Relaxed crystal structures

ZnBe3Te4 (Pmn21), relaxed in r2SCAN:
{"group": "Pmn2_1", "cell": {"a": 8.137, "b": 7.036, "c": 6.711}, "sites": [["Zn", "2a", 0, 0.8351, 0], ["Be", "2a", 0, 0.1731, 0.4976], ["Be", "4b", 0.2506, 0.3354, -0.0028], ["Te", "2a", 0, 0.8385, 0.3919], ["Te", "2a", 0, 0.186, 0.8645], ["Te", "4b", 0.2383, 0.3407, 0.3644]]}

ZnBe3Te4 (I-43m), relaxed in r2SCAN:
{"group": "I-43m", "cell": {"a": 11.543}, "sites": [["Zn", "8c", 0.1291, 0.1291, 0.1291], ["Be", "24g", 0.3752, 0.3752, 0.1214], ["Te", "8c", 0.2593, 0.2593, 0.2593], ["Te", "12e", 0.2635, 0, 0], ["Te", "12d", 0.25, 0.5, 0]]}

CdBe3Te4 (I-42m), relaxed in r2SCAN:
{"group": "I-42m", "cell": {"a": 5.902, "c": 11.672}, "sites": [["Cd", "2a", 0, 0, 0], ["Be", "2b", 0, 0, 0.5], ["Be", "4d", 0, 0.5, 0.25], ["Te", "8i", 0.274, 0.274, 0.1346]]}

ZnBe3Te4 (Cm), relaxed in r2SCAN:
{"group": "Cm", "cell": {"a": 13.53, "b": 4.077, "c": 7.083, "beta": 99.88}, "sites": [["Zn", "2a", 0, 0, 0], ["Be", "2a", 0.2491, 0, 0.7464], ["Be", "2a", 0.5019, 0, 0.5014], ["Be", "2a", 0.7537, 0, 0.2569], ["Te", "2a", 0.0652, 0, 0.6746], ["Te", "2a", 0.3169, 0, 0.4402], ["Te", "2a", 0.5705, 0, 0.207], ["Te", "2a", 0.8033, 0, 0.9354]]}

ZnBe3Te4 (I212121), relaxed in r2SCAN:
{"group": "I2_12_12_1", "cell": {"a": 5.77, "b": 5.781, "c": 23.064}, "sites": [["Zn", "4c", 0, 0.25, 0.0643], ["Be", "4c", 0, 0.25, 0.3115], ["Be", "4c", 0, 0.25, 0.5648], ["Be", "4c", 0, 0.25, 0.8094], ["Te", "4b", 0.25, -0.0244, 0], ["Te", "8d", 0.2639, 0.5085, 0.1296], ["Te", "4a", 0.2445, 0, 0.25]]}

ZnBe3Te4 (C2), relaxed in r2SCAN:
{"group": "C2", "cell": {"a": 12.892, "b": 5.779, "c": 11.526, "beta": 116.57}, "sites": [["Zn", "4c", 0.1272, 0.25, 0.1908], ["Be", "4c", 0.1229, 0.249, 0.6841], ["Be", "4c", 0.1231, 0.7469, 0.4385], ["Be", "4c", 0.1272, 0.7506, 0.9366], ["Te", "2a", 0, -0.0266, 0], ["Te", "2b", 0, -0.0029, 0.5], ["Te", "4c", -0.0071, 0.512, 0.2529], ["Te", "4c", 0.2564, -0.0178, 0.3862], ["Te", "4c", 0.2567, 0.5154, 0.1233]]}
